Relaxed point defects in KDyZnSe3 (Cmcm)

Each is one defect in a periodic cell, named by the atoms that it adds and removes. Nearby atoms may have rearranged, and its site needn't be the most stable one. Unless it was free, the lattice is the bulk crystal's, which may come from another functional.

One Se vacancy (Dy8K8Se23Zn8, charge +2), relaxed in r2SCAN+rVV10:
47
Lattice="-6.1352 7.2098 0 -10.2253 -7.2098 0 2.0451 7.2098 10.8369" pbc="T T T"
Dy -4.153 -0.077 0.047
Dy -12.242 -0.011 0.01
Dy -8.198 -0.017 0.009
Dy -6.065 7.135 0.049
Se -8.18 -5.364 0.629
Se -6.134 1.845 0.641
Se -2.05 1.767 0.574
Se -10.219 1.871 0.701
K -10.272 -3.533 2.405
K -12.279 3.664 2.647
K -4.039 3.662 2.564
Se -4.083 -0.98 2.711
Zn -2.038 0.537 2.668
Zn -14.369 0.574 2.673
Zn -10.225 0.563 2.735
Zn -6.096 0.553 2.678
K -8.174 3.642 2.682
Se -6.133 6.229 2.714
Se -12.286 -0.906 2.778
Se -8.175 -0.929 2.776
Se -2.037 1.862 4.695
Se -14.455 1.986 4.675
Se -6.006 1.95 4.684
Se -10.224 1.773 4.843
Dy -7.946 0.225 5.348
Dy -12.513 0.257 5.346
Dy -10.169 7.17 5.424
Dy -6.188 7.173 5.426
Se -12.352 5.346 6.076
Se -8.174 5.293 6.105
Se -4.004 5.373 6.068
Se -8.125 0.937 8.099
K -10.211 3.553 8.131
Zn -12.233 6.584 8.148
Zn -8.177 6.622 8.143
Zn -4.129 6.597 8.144
Se -10.227 8.109 8.125
Se -6.139 8.134 8.127
Se -2.075 8.135 8.092
K -6.112 3.544 8.152
K -2.113 3.471 8.261
K -4.033 10.702 8.307
Zn 0.017 7.07 8.485
Se -6.132 12.513 10.028
Se -12.224 5.291 10.184
Se -8.172 5.316 10.179
Se -4.122 5.294 10.174

One Se vacancy (Dy8K8Se23Zn8, charge -2), relaxed in r2SCAN+rVV10:
47
Lattice="-6.1352 7.2098 0 -10.2253 -7.2098 0 2.0451 7.2098 10.8369" pbc="T T T"
Dy -8.153 0.048 0.049
Dy -0.029 0.044 0.052
Dy -4.097 -0.037 0.349
Se -8.166 -5.303 0.683
Se -10.244 1.921 0.68
Se -6.163 1.89 0.694
Se -2.03 1.883 0.683
K -10.279 -3.592 2.711
Se -12.274 -0.931 2.71
Se -8.306 -0.943 2.704
Zn -5.868 0.209 2.717
Zn -2.325 0.182 2.71
Zn -14.279 0.558 2.717
Zn -10.265 0.558 2.701
K -4.078 3.594 2.71
K -8.13 3.73 2.71
K -12.264 3.809 2.709
Se -6.016 6.268 2.716
Se -14.296 1.912 4.744
Se -10.239 1.911 4.731
Se -6.163 1.894 4.734
Se -2.028 1.875 4.731
Dy -4.099 -0.036 5.078
Dy -8.152 0.045 5.369
Dy -6.161 7.254 5.372
Dy -2.045 7.249 5.469
Se -8.194 5.346 6.05
Se -12.273 5.327 6.058
Se -4.089 5.385 6.115
Se 0.001 5.379 6.127
Se -10.227 8.146 8.032
Se -8.179 0.931 8.128
K -2.052 3.545 8.087
K -6.134 3.551 8.055
Zn -12.244 6.67 8.077
Zn -8.2 6.677 8.075
Se -6.135 8.154 8.127
K -10.228 3.543 8.177
Zn -4.072 6.673 8.178
Zn -0.026 6.67 8.188
Se -2.047 8.144 8.224
K -4.086 10.76 8.213
Se -12.262 5.382 10.141
Se -8.171 5.383 10.135
Se -4.085 5.337 10.202
Se -6.142 12.545 10.21
Dy -10.221 7.25 10.789

One Se vacancy (Dy8K8Se23Zn8, charge -1, atomic moments summing to 0.6 μB), relaxed in r2SCAN+rVV10:
47
Lattice="-6.1352 7.2098 0 -10.2253 -7.2098 0 2.0451 7.2098 10.8369" pbc="T T T"
Dy -8.15 0.027 0.054
Dy -4.099 0.017 0.097
Dy -0.031 0.032 0.052
Se -8.173 -5.326 0.679
Se -10.235 1.888 0.688
Se -6.137 1.882 0.708
Se -2.064 1.867 0.709
K -10.25 -3.577 2.705
Se -12.272 -0.945 2.711
Se -8.191 -0.937 2.711
Zn -5.709 0.341 2.708
Zn -2.475 0.34 2.718
Zn -14.328 0.537 2.709
Zn -10.218 0.533 2.712
K -8.155 3.691 2.717
K -4.101 3.665 2.709
K -12.252 3.751 2.707
Se -6.135 6.281 2.71
Se -14.303 1.886 4.735
Se -10.231 1.883 4.738
Se -6.13 1.868 4.71
Se -2.059 1.882 4.72
Dy -4.089 0.015 5.325
Dy -8.151 0.023 5.371
Dy -6.168 7.246 5.367
Dy -2.051 7.222 5.428
Se -12.258 5.333 6.07
Se -8.194 5.339 6.073
Se -4.106 5.37 6.099
Se 0.006 5.363 6.111
Se -8.178 0.938 8.129
K -6.135 3.55 8.09
K -2.048 3.548 8.079
Zn -12.265 6.66 8.108
Zn -8.178 6.66 8.109
Zn -4.088 6.666 8.145
Se -6.136 8.15 8.129
Se -10.225 8.15 8.089
K -10.226 3.55 8.172
Zn -0.002 6.666 8.154
Se -2.045 8.156 8.17
K -4.091 10.764 8.185
Se -4.077 5.336 10.177
Se -12.276 5.367 10.157
Se -8.166 5.362 10.156
Se -6.151 12.551 10.193
Dy -10.222 7.222 10.831

One Se vacancy (Dy8K8Se23Zn8, charge -3, atomic moments summing to 0.5 μB), relaxed in r2SCAN+rVV10:
47
Lattice="-6.1352 7.2098 0 -10.2253 -7.2098 0 2.0451 7.2098 10.8369" pbc="T T T"
Dy -0.045 0.041 0.065
Dy -8.129 0.053 0.059
Dy -4.095 -0.056 0.44
Se -1.999 1.907 0.637
Se -8.154 -5.313 0.681
Se -10.245 1.904 0.683
Se -6.187 1.907 0.66
K -10.275 -3.602 2.705
Se -8.318 -0.954 2.708
Se -12.277 -0.941 2.711
Zn -5.807 0.27 2.712
Zn -2.382 0.251 2.71
Zn -14.277 0.545 2.713
Zn -10.269 0.543 2.708
K -4.083 3.53 2.712
K -12.24 3.832 2.713
K -8.16 3.754 2.714
Se -6.003 6.255 2.712
Se -14.291 1.904 4.738
Se -10.248 1.892 4.74
Se -6.195 1.911 4.768
Se -2.008 1.898 4.774
Dy -4.103 -0.059 4.981
Dy -8.135 0.038 5.359
Dy -6.184 7.262 5.361
Dy -2.047 7.248 5.477
Se -8.2 5.347 6.038
Se -12.278 5.326 6.08
Se -4.097 5.392 6.112
Se -0.003 5.377 6.123
K -6.135 3.546 8.02
Se -10.225 8.138 8.036
Se -8.178 0.939 8.131
K -2.053 3.544 8.084
Zn -12.247 6.672 8.087
Zn -8.201 6.667 8.063
Se -6.138 8.144 8.128
K -10.227 3.545 8.189
Zn -4.073 6.67 8.182
Zn -0.023 6.674 8.184
Se -2.048 8.138 8.223
K -4.087 10.752 8.235
Se -8.158 5.383 10.132
Se -4.082 5.339 10.202
Se -12.259 5.385 10.156
Se -6.138 12.547 10.197
Dy -10.21 7.247 10.781

One Dy vacancy (Dy7K8Se24Zn8, charge -3), loosely relaxed in r2SCAN+rVV10:
47
Lattice="-6.1352 7.2098 0 -10.2253 -7.2098 0 2.0451 7.2098 10.8369" pbc="T T T"
Dy -12.398 0.012 0.002
Se -8.051 -5.223 0.7
Se -6.146 1.833 0.66
Se -10.211 1.852 0.671
Se -2.156 1.939 0.681
K -10.241 -3.601 2.525
K -8.152 3.706 2.533
Zn -14.425 0.569 2.588
Zn -1.945 0.563 2.596
K -4.125 3.701 2.585
Se -12.277 -0.953 2.719
Se -8.188 -0.963 2.706
Se -4.083 -0.954 2.717
Zn -10.241 0.528 2.686
Zn -6.133 0.518 2.685
K -12.254 3.657 2.725
Se -6.137 6.261 2.722
Se -14.313 1.851 4.72
Se -10.222 1.878 4.702
Se -6.125 1.879 4.69
Se -2.054 1.862 4.72
Dy -6.139 7.192 5.345
Dy -12.269 0.001 5.414
Dy -4.088 0.003 5.414
Dy -8.174 0.022 5.484
Se -8.187 5.336 6.139
Se -4.092 5.338 6.128
Se -12.256 5.351 6.109
Se -0.001 5.36 6.108
Se -8.176 0.954 8.11
K -2.059 3.556 8.102
Zn -8.181 6.696 8.145
Zn -4.074 6.685 8.146
Se -10.231 8.169 8.11
Se -6.125 8.176 8.121
Se -2.036 8.165 8.111
K -10.188 3.512 8.242
Zn -12.369 6.65 8.231
Zn 0.111 6.646 8.238
K -6.159 3.508 8.298
K -4.075 10.814 8.302
Se -12.16 5.271 10.144
Se -6.262 12.439 10.127
Se -8.166 5.378 10.167
Se -4.098 5.363 10.161
Dy -6.134 7.212 10.833
Dy -1.913 7.203 10.827

One Dy vacancy (Dy7K8Se24Zn8, charge -2, atomic moments summing to 0.6 μB), relaxed in r2SCAN+rVV10:
47
Lattice="-6.1352 7.2098 0 -10.2253 -7.2098 0 2.0451 7.2098 10.8369" pbc="T T T"
Dy -12.348 0.021 0.008
Se -2.104 1.918 0.629
Se -8.113 -5.285 0.67
Se -10.213 1.873 0.673
Se -6.143 1.85 0.662
K -10.23 -3.589 2.574
Zn -14.4 0.551 2.618
Zn -1.965 0.575 2.612
K -8.151 3.705 2.609
K -4.129 3.702 2.629
Se -12.266 -0.953 2.714
Se -8.185 -0.959 2.705
Se -4.081 -0.941 2.711
Zn -10.23 0.537 2.693
Zn -6.137 0.528 2.69
K -12.261 3.655 2.734
Se -6.143 6.289 2.706
Se -14.31 1.856 4.716
Se -10.217 1.868 4.715
Se -6.129 1.868 4.704
Se -2.057 1.871 4.712
Dy -6.139 7.198 5.346
Dy -12.269 0.002 5.414
Dy -4.089 0.002 5.414
Dy -8.173 0.017 5.481
Se -12.256 5.344 6.117
Se -8.184 5.346 6.124
Se -4.096 5.345 6.113
Se -0.002 5.359 6.112
Se -8.169 0.924 8.122
K -2.052 3.56 8.093
Zn -8.179 6.686 8.139
Zn -4.086 6.676 8.135
Se -10.233 8.156 8.118
Se -6.13 8.173 8.123
Se -2.047 8.164 8.114
K -10.183 3.512 8.197
K -6.162 3.509 8.221
Zn -12.348 6.638 8.218
Zn 0.089 6.662 8.211
K -4.082 10.803 8.254
Se -12.208 5.295 10.2
Se -4.1 5.34 10.156
Se -8.17 5.364 10.167
Se -6.199 12.498 10.16
Dy -6.134 7.212 10.833
Dy -1.965 7.193 10.821

One interstitial Se atom (Dy8K8Se25Zn8, charge -2), loosely relaxed in r2SCAN+rVV10:
49
Lattice="-6.1352 7.2098 0 -10.2253 -7.2098 0 2.0451 7.2098 10.8369" pbc="T T T"
Dy -4.037 0.446 0.042
Dy -6.017 6.775 0.033
Dy -8.302 -0.315 0.097
Se -1.443 1.699 0.298
Se -6.656 1.78 0.302
Se -14.244 1.674 0.62
Se -10.326 1.679 0.682
Se -4.005 2.827 1.595
Zn -2.386 1.199 2.545
Zn -5.674 1.355 2.525
K -8.224 3.694 2.533
K -10.298 -3.658 2.593
Se -4.069 -0.783 2.617
K -12.245 3.678 2.587
Se -8.326 -1.139 2.742
Zn -14.328 0.445 2.696
Zn -10.273 0.393 2.728
Se -12.317 -1.064 2.774
Se -6.082 6.191 2.792
K -4.155 3.98 4.147
Se -10.193 1.812 4.706
Se -14.307 1.867 4.689
Se -6.247 1.761 4.82
Se -1.99 1.83 4.865
Dy -10.219 7.109 5.324
Dy -8.206 -0.185 5.355
Dy -12.269 0.046 5.439
Dy -6.117 7.207 5.429
Se -12.227 5.198 5.954
Se -8.142 5.268 6.016
Se -0.11 5.291 6.137
Se -4.065 5.545 6.511
K -10.1 3.414 7.925
Zn -12.217 6.523 7.996
Se -8.115 0.746 8.067
Zn -8.192 6.558 8.071
Se -10.218 8.048 8.077
Se -2.01 8.276 8.118
K -4.191 10.725 8.105
K -6.095 3.435 8.244
Zn -0.024 6.635 8.168
Se -6.272 8.132 8.16
K -2.102 3.514 8.311
Zn -4.121 6.91 8.453
Se -12.138 5.11 9.925
Se -8.252 5.126 10.032
Se -0.136 5.323 10.176
Se -3.981 5.377 10.297
Dy -10.249 7.013 10.821

One interstitial Se atom (Dy8K8Se25Zn8, charge -1, atomic moments summing to 0.7 μB), loosely relaxed in r2SCAN+rVV10:
49
Lattice="-6.1352 7.2098 0 -10.2253 -7.2098 0 2.0451 7.2098 10.8369" pbc="T T T"
Dy -4.075 0.337 0.035
Dy -8.313 -0.317 0.091
Se -6.698 1.787 0.413
Se -14.279 1.74 0.631
Se -10.329 1.708 0.651
Se -1.553 1.749 0.651
Se -4.112 2.809 1.249
Zn -5.582 1.241 2.541
Se -4.079 -0.85 2.641
K -8.248 3.639 2.6
K -12.277 3.669 2.594
Se -8.313 -1.084 2.749
Se -12.321 -1.012 2.739
Zn -10.268 0.442 2.707
Zn -14.335 0.492 2.692
Zn -1.933 0.485 2.686
K -10.275 -3.606 2.781
Se -6.078 6.137 2.751
K -4.017 3.944 3.917
Se -14.334 1.843 4.718
Se -10.226 1.846 4.7
Se -6.189 1.827 4.774
Se -1.984 1.758 4.777
Dy -8.213 -0.098 5.344
Dy -12.269 0.045 5.434
Dy -10.232 7.131 5.36
Dy -6.118 7.164 5.475
Se -12.283 5.273 5.993
Se -8.166 5.264 6.032
Se -0.074 5.32 6.13
Se -4.052 5.454 6.419
K -10.193 3.49 7.925
Zn -12.257 6.642 8.001
Se -8.175 0.879 8.083
Zn -8.21 6.552 8.09
Zn -0.037 6.667 8.149
Se -10.206 8.099 8.073
Se -2.034 8.262 8.124
K -4.19 10.728 8.131
K -6.102 3.477 8.223
Se -6.237 8.086 8.172
K -2.058 3.509 8.326
Zn -4.104 6.818 8.375
Se -12.207 5.229 9.929
Se -8.286 5.138 10.062
Se -0.097 5.376 10.175
Se -3.996 5.359 10.277
Dy -10.262 7.077 10.805
Dy -3.991 14.152 10.782

One interstitial K atom (Dy8K9Se24Zn8, charge +1), loosely relaxed in r2SCAN+rVV10:
49
Lattice="-6.1352 7.2098 0 -10.2253 -7.2098 0 2.0451 7.2098 10.8369" pbc="T T T"
Dy -8.257 -0.12 0.005
Dy -4.059 -0.139 0.006
Se -6.204 1.702 0.627
Se -8.193 -5.371 0.659
Se -1.969 1.722 0.661
Se -10.246 1.815 0.675
K -4.108 3.78 1.282
K -10.227 -3.622 2.699
Se -4.064 -1.052 2.689
Se -12.327 -1.033 2.69
Se -8.228 -1.037 2.69
Zn -6.134 0.434 2.68
Zn -2.004 0.408 2.69
Zn -14.317 0.507 2.688
Zn -10.267 0.464 2.687
K -12.285 3.611 2.693
K -8.18 3.56 2.684
Se -6.061 6.14 2.689
K -4.063 3.774 4.091
Se -6.184 1.705 4.731
Se -1.961 1.711 4.724
Se -14.324 1.826 4.724
Se -10.237 1.82 4.695
Dy -8.251 -0.107 5.371
Dy -10.191 7.068 5.373
Dy -12.266 0.025 5.45
Dy -6.092 7.149 5.467
Se -12.291 5.285 5.989
Se -8.122 5.251 6.079
Se -0.075 5.277 6.081
Se -4.054 5.45 6.419
K -10.223 3.533 7.95
Zn -12.278 6.813 7.869
Se -10.181 8.17 8.029
K -4.105 10.717 7.965
Se -8.233 0.949 8.053
Zn -8.189 6.589 8.1
Zn -0.004 6.594 8.115
Se -6.189 8.15 8.163
Se -1.998 8.172 8.186
K -6.148 3.506 8.256
K -2.034 3.531 8.275
Zn -4.094 6.814 8.355
Se -12.237 5.449 9.807
Se -8.26 5.271 10.134
Se -6.068 12.47 10.14
Se -4.103 5.277 10.229
Dy -14.269 7.162 10.752
Dy -10.231 7.231 10.763

One interstitial Dy atom (Dy9K8Se24Zn8, charge +3), loosely relaxed in r2SCAN+rVV10:
49
Lattice="-6.1352 7.2098 0 -10.2253 -7.2098 0 2.0451 7.2098 10.8369" pbc="T T T"
Dy -10.215 -7.184 0.035
Dy -8.28 -0.142 0.028
Dy -4.068 -0.542 0.13
Dy -12.176 0.172 0.057
Se -8.225 -5.307 0.645
Se -10.127 1.92 0.7
Se -6.121 1.689 0.808
Se -2.131 1.764 0.799
K -10.249 -3.494 2.714
Se -12.274 -0.869 2.721
Zn -14.331 0.611 2.685
Zn -10.196 0.604 2.734
K -12.299 3.655 2.695
Se -6.132 6.299 2.725
Se -4.071 -1.042 2.845
Se -8.186 -0.941 2.76
K -8.117 3.641 2.819
Zn -6.099 0.427 2.911
Zn -2.071 0.461 2.903
K -4.081 3.834 3.35
Se -10.23 1.941 4.746
Se -14.328 1.951 4.7
Se -6.142 1.874 4.824
Se -2.012 1.912 4.806
Dy -8.226 0.047 5.438
Dy -12.295 0.118 5.375
Dy -10.192 7.266 5.517
Dy -6.096 7.284 5.477
Se -12.284 5.39 6.076
Se -8.105 5.418 6.065
Se -0.105 5.457 6.068
Se -4.051 5.447 6.171
K -4.283 10.724 7.482
K -10.061 3.549 7.574
Zn -12.267 6.781 8.017
K -6.154 3.547 8.074
K -2.056 3.54 8.052
Zn -8.183 6.648 8.146
Se -8.2 0.963 8.184
Zn 0.076 6.621 8.156
Zn -4.169 6.659 8.228
Se -10.214 8.195 8.174
Se -6.139 8.166 8.225
Se -2.045 8.179 8.309
Se -12.201 5.521 10.129
Se -5.979 12.408 10.119
Se -4.166 5.199 10.172
Se -8.279 5.305 10.161
Dy -2.119 10.074 10.312

One interstitial Dy atom (Dy9K8Se24Zn8, charge +2, atomic moments summing to 0.8 μB), loosely relaxed in r2SCAN+rVV10:
49
Lattice="-6.1352 7.2098 0 -10.2253 -7.2098 0 2.0451 7.2098 10.8369" pbc="T T T"
Dy -8.246 -0.153 0.032
Dy -0.016 0.016 0.035
Dy -12.191 0.155 0.049
Dy -4.055 -0.361 0.082
Se -8.221 -5.307 0.652
Se -10.136 1.9 0.696
Se -6.211 1.707 0.846
Se -2.063 1.797 0.817
K -10.25 -3.504 2.7
Se -12.276 -0.872 2.727
Zn -14.325 0.607 2.685
Zn -10.203 0.59 2.731
K -12.287 3.655 2.66
Se -6.115 6.291 2.735
Se -8.203 -0.964 2.771
Se -4.066 -1.044 2.834
K -8.13 3.654 2.779
Zn -6.101 0.4 2.891
Zn -2.069 0.453 2.87
K -4.074 3.821 3.34
Se -14.331 1.95 4.701
Se -10.224 1.944 4.736
Se -6.143 1.859 4.812
Se -2.007 1.894 4.8
Dy -8.229 0.044 5.443
Dy -12.293 0.126 5.405
Dy -10.19 7.245 5.491
Dy -6.093 7.271 5.478
Se -12.288 5.394 6.079
Se -8.103 5.404 6.077
Se -0.106 5.454 6.076
Se -4.048 5.438 6.173
K -4.273 10.72 7.499
K -10.085 3.548 7.594
Zn -12.268 6.793 8.023
K -6.146 3.544 8.106
K -2.048 3.547 8.102
Se -8.207 0.97 8.175
Zn 0.049 6.62 8.181
Zn -8.177 6.65 8.152
Zn -4.141 6.659 8.241
Se -10.203 8.196 8.157
Se -6.137 8.16 8.22
Se -2.047 8.197 8.249
Se -12.204 5.523 10.11
Se -5.983 12.405 10.132
Se -4.147 5.203 10.175
Se -8.273 5.3 10.16
Dy -2.147 10.048 10.359

One interstitial Zn atom (Dy8K8Se24Zn9, charge +2), relaxed in r2SCAN+rVV10:
49
Lattice="-6.1352 7.2098 0 -10.2253 -7.2098 0 2.0451 7.2098 10.8369" pbc="T T T"
Dy -10.208 -7.108 -0.001
Dy -8.135 0.062 0.021
Zn -12.26 -2.761 0.414
Se -8.213 -5.22 0.73
Se -10.175 1.941 0.711
Se -6.141 1.932 0.69
Se -2.068 2.038 0.693
Se -12.274 -1.061 2.537
Se -8.152 -0.975 2.674
Se -4.054 -0.853 2.659
Zn -14.33 0.535 2.686
Zn -10.191 0.482 2.664
Zn -6.143 0.588 2.714
Se -6.186 6.344 2.67
Zn -2.054 0.669 2.779
K -12.21 3.687 2.803
K -8.198 3.692 2.791
K -10.098 -3.547 3.121
K -4.239 3.692 3.075
Se -10.254 1.75 4.707
Se -14.227 1.764 4.756
Se -6.19 1.824 4.788
Se -2.043 1.892 4.826
Dy -8.192 -0.078 5.4
Dy -4.104 -0.016 5.368
Dy -2.032 7.076 5.431
Dy -6.12 7.191 5.422
Se -8.185 5.324 6.047
Se -12.262 5.289 6.068
Se -4.112 5.273 6.099
Se 0.019 5.253 6.145
K -10.207 3.404 7.72
Se -8.131 0.892 8.119
K -6.154 3.543 8.083
Zn -12.204 6.64 8.054
Zn -8.25 6.642 8.058
Zn -4.113 6.619 8.114
Zn 0.017 6.634 8.141
Se -6.176 8.092 8.138
Se -2.051 8.117 8.081
Se -10.228 8.182 8.074
K -2.019 3.557 8.207
K -4.104 10.712 8.186
Se -8.224 5.342 10.155
Se -12.226 5.367 10.171
Se -4.102 5.354 10.177
Se -6.105 12.66 10.24
Dy -2.114 7.239 10.791
Dy -10.221 7.54 10.786

One interstitial Zn atom (Dy8K8Se24Zn9, charge +1, atomic moments summing to 0.6 μB), relaxed in r2SCAN+rVV10:
49
Lattice="-6.1352 7.2098 0 -10.2253 -7.2098 0 2.0451 7.2098 10.8369" pbc="T T T"
Dy -8.156 0.042 0.006
Zn -12.227 -2.883 0.493
Se -8.236 -5.279 0.706
Se -2.056 1.818 0.653
Se -10.199 1.929 0.684
Se -6.114 1.883 0.683
Se -12.279 -0.9 2.678
Se -8.184 -0.933 2.691
Se -4.083 -0.933 2.698
Zn -14.328 0.598 2.734
Zn -10.209 0.575 2.703
Zn -6.138 0.566 2.715
K -8.171 3.678 2.728
Se -6.132 6.293 2.702
Zn -2.045 0.551 2.752
K -12.262 3.678 2.759
K -4.158 3.684 3.004
K -10.163 -3.516 3.058
Se -10.223 1.866 4.745
Se -14.287 1.858 4.8
Se -6.16 1.851 4.768
Se -2.048 1.862 4.773
Dy -8.199 -0.014 5.41
Dy -4.101 -0.013 5.394
Dy -6.119 7.209 5.429
Dy -2.035 7.186 5.43
Se -12.287 5.33 6.064
Se -8.173 5.342 6.064
Se -4.088 5.321 6.095
Se 0 5.318 6.107
K -10.222 3.477 7.784
Se -8.172 0.93 8.134
K -6.146 3.551 8.092
K -2.036 3.552 8.147
Zn -4.095 6.645 8.123
Zn 0.007 6.642 8.138
Zn -12.252 6.674 8.066
Zn -8.196 6.687 8.069
Se -2.041 8.136 8.131
Se -10.231 8.178 8.104
Se -6.14 8.15 8.13
K -4.087 10.736 8.126
Se -12.219 5.332 10.12
Se -8.195 5.357 10.12
Se -4.123 5.325 10.156
Se -6.109 12.538 10.17
Dy -2.083 7.155 10.816
Dy -10.231 7.412 10.83
Dy -4.076 14.402 10.834

Se in place of one K atom (Dy8K7Se25Zn8, charge +1), loosely relaxed in r2SCAN+rVV10:
48
Lattice="-6.1352 7.2098 0 -10.2253 -7.2098 0 2.0451 7.2098 10.8369" pbc="T T T"
Dy -12.219 -0.01 0.004
Dy -8.198 0.072 0.004
Dy -6.093 7.143 0.002
Se -10.269 1.925 0.664
Se -6.106 1.932 0.659
Se -8.264 -5.301 0.75
Se -1.895 1.953 0.838
Se -12.192 -0.994 2.703
Se -4.162 -0.951 2.704
Se -8.207 -0.876 2.704
Zn -2.054 0.284 2.711
Zn -14.231 0.386 2.697
Zn -10.238 0.597 2.703
Zn -6.204 0.622 2.701
Se -0.102 2.424 2.714
K -8.231 3.642 2.7
K -12.39 3.713 2.685
K -4.008 3.657 2.711
Se -6.105 6.09 2.703
Se -14.383 1.913 4.634
Se -1.881 1.957 4.598
Se -10.265 1.93 4.738
Se -6.104 1.931 4.743
Dy -12.223 -0.002 5.408
Dy -4.16 -0.003 5.416
Dy -8.202 0.076 5.402
Dy -6.087 7.143 5.404
Se -12.286 5.398 6.083
Se -8.202 5.405 6.061
Se -4.047 5.357 6.114
Se 0.016 5.388 6.104
K -10.208 3.598 8.045
K -6.145 3.6 8.105
Zn -12.261 6.723 8.118
Zn -8.174 6.717 8.108
Zn -4.084 6.704 8.132
Zn 0.012 6.693 8.131
Se -10.218 8.233 8.106
Se -6.119 8.196 8.083
Se -2.036 8.196 8.139
K -4.094 10.807 8.143
Se -8.177 0.985 8.161
K -2.016 3.601 8.194
Se -12.222 5.361 10.129
Se -8.163 5.391 10.125
Se -4.094 5.392 10.174
Se -6.152 12.608 10.189
Dy -2.105 7.217 10.827

Se in place of one K atom (Dy8K7Se25Zn8, charge +3), loosely relaxed in r2SCAN+rVV10:
48
Lattice="-6.1352 7.2098 0 -10.2253 -7.2098 0 2.0451 7.2098 10.8369" pbc="T T T"
Se -14.153 1.862 0.631
Se -6.231 1.891 0.63
Se -10.269 1.751 0.711
Se -1.815 2.309 0.955
Se -12.124 -1.335 2.708
Se -8.158 -1.052 2.7
Se -4.127 -0.79 2.702
Zn -10.133 0.4 2.703
Zn -2.076 0.51 2.707
Zn -6.282 0.612 2.693
Zn -14.63 0.899 2.693
K -12.252 3.649 2.704
K -8.3 3.716 2.68
K -4.409 3.708 2.676
Se -6.156 6.392 2.695
Se -11.083 -3.632 2.778
Se -1.854 2.222 4.563
Se -10.263 1.756 4.688
Se -6.24 1.919 4.738
Se -14.139 1.849 4.766
Dy -8.227 -0.057 5.401
Dy -4.298 0.029 5.419
Dy -5.933 7.232 5.445
Dy -1.967 7.095 5.527
Se -8.189 5.606 5.877
Se -12.273 5.34 6.066
Se -4.063 5.287 6.108
Se 0.034 5.257 6.221
K -10.174 3.564 7.84
K -6.152 3.553 7.989
Zn -8.165 6.688 8.038
Se -8.166 0.959 8.13
Zn -4.086 6.641 8.129
Zn -12.269 6.655 8.103
Se -10.223 8.187 8.086
Se -6.111 8.156 8.113
Zn 0.023 6.672 8.197
Se -2.033 8.167 8.159
K -4.088 10.753 8.239
K -1.975 3.552 8.375
Se -8.163 5.263 10.004
Se -12.256 5.306 10.13
Se -4.109 5.299 10.154
Se 0.017 5.585 10.358
Dy -10.156 7.099 10.714
Dy -6.191 7.141 10.829
Dy -14.124 7.244 10.786
Dy -2.263 7.171 10.81

Se in place of one K atom (Dy8K7Se25Zn8, charge -1), loosely relaxed in r2SCAN+rVV10:
48
Lattice="-6.1352 7.2098 0 -10.2253 -7.2098 0 2.0451 7.2098 10.8369" pbc="T T T"
Dy -8.172 -0.027 0.008
Dy -12.184 -0.489 0.119
Dy -4.076 0.017 0.072
Se -14.167 1.687 0.544
Se -10.259 1.75 0.621
Se -1.96 1.824 0.608
Se -6.138 1.871 0.734
Se -11.818 -2.868 1.864
K -12.366 3.637 2.565
K -8.213 3.69 2.641
Se -8.212 -0.972 2.726
Se -4.081 -0.907 2.739
Zn -10.12 0.641 2.743
Zn -14.446 0.724 2.69
Zn -2.021 0.67 2.734
Se -6.142 6.322 2.728
Zn -6.192 0.522 2.75
Se -12.242 -0.7 2.931
K -4.306 3.66 3.078
Se -6.181 1.818 4.817
Se -10.159 1.947 4.78
Se -2.065 1.89 4.806
Se -14.291 1.95 4.75
Dy -8.198 -0.053 5.431
Dy -6.11 7.31 5.415
Dy -10.195 7.205 5.47
Dy -12.246 0.138 5.586
Se -8.102 5.351 5.998
Se -12.266 5.316 6.052
Se -4.056 5.42 6.134
Se -0.052 5.39 6.161
K -6.03 3.476 8.003
K -10.144 3.563 7.994
Zn -8.077 6.659 8.039
K -4.121 10.788 8.026
Se -8.148 0.935 8.135
Zn -12.253 6.617 8.103
Se -6.085 8.218 8.135
K -2.058 3.527 8.168
Zn -4.076 6.705 8.174
Zn 0.015 6.687 8.191
Se -10.181 8.036 8.197
Se -2.028 8.241 8.236
Se -7.946 5.245 9.938
Se -12.341 5.186 10.035
Se -4.033 5.349 10.173
Se -6.137 12.544 10.197
Dy -14.223 7.149 10.819

Se in place of one K atom (Dy8K7Se25Zn8, charge -3), relaxed in r2SCAN+rVV10:
48
Lattice="-6.1352 7.2098 0 -10.2253 -7.2098 0 2.0451 7.2098 10.8369" pbc="T T T"
Dy -12.245 -0.022 0.001
Dy -4.083 0.012 0.036
Dy -8.137 -0.043 0.268
Se -8.151 -5.378 0.501
Se -2.017 1.794 0.616
Se -6.041 1.955 0.589
Se -10.222 1.891 0.677
Se -10.209 -3.348 2.7
Se -8.73 -1.445 2.706
Se -4.089 -0.926 2.699
Se -12.411 -0.768 2.702
Zn -10.262 0.55 2.703
Zn -1.988 0.54 2.701
Zn -6.482 0.631 2.693
Zn -14.387 0.801 2.703
K -12.462 3.677 2.702
K -8.143 3.683 2.703
K -3.785 3.652 2.707
Se -6.064 6.285 2.704
Se -10.213 1.886 4.729
Se -2.017 1.785 4.789
Se -6.037 1.944 4.807
Se -4.062 9.042 4.903
Dy -8.134 -0.045 5.136
Dy -12.245 -0.021 5.403
Dy -4.084 0.003 5.368
Dy -6.106 7.203 5.455
Se -12.256 5.315 6.053
Se -8.166 5.31 6.111
Se 0.02 5.35 6.097
Se -4.068 5.312 6.153
Se -8.154 0.913 8.041
K -2.007 3.53 8.089
Zn 0.028 6.648 8.1
Zn -12.259 6.659 8.075
Se -10.203 8.14 8.106
Se -2.022 8.156 8.138
K -4.083 10.736 8.073
K -10.18 3.529 8.159
K -6.125 3.524 8.185
Zn -8.143 6.642 8.152
Zn -4.076 6.675 8.167
Se -6.112 8.131 8.199
Se -12.241 5.307 10.097
Se -6.119 12.522 10.139
Se -8.148 5.349 10.159
Se -4.067 5.327 10.188
Dy -14.284 7.203 10.79
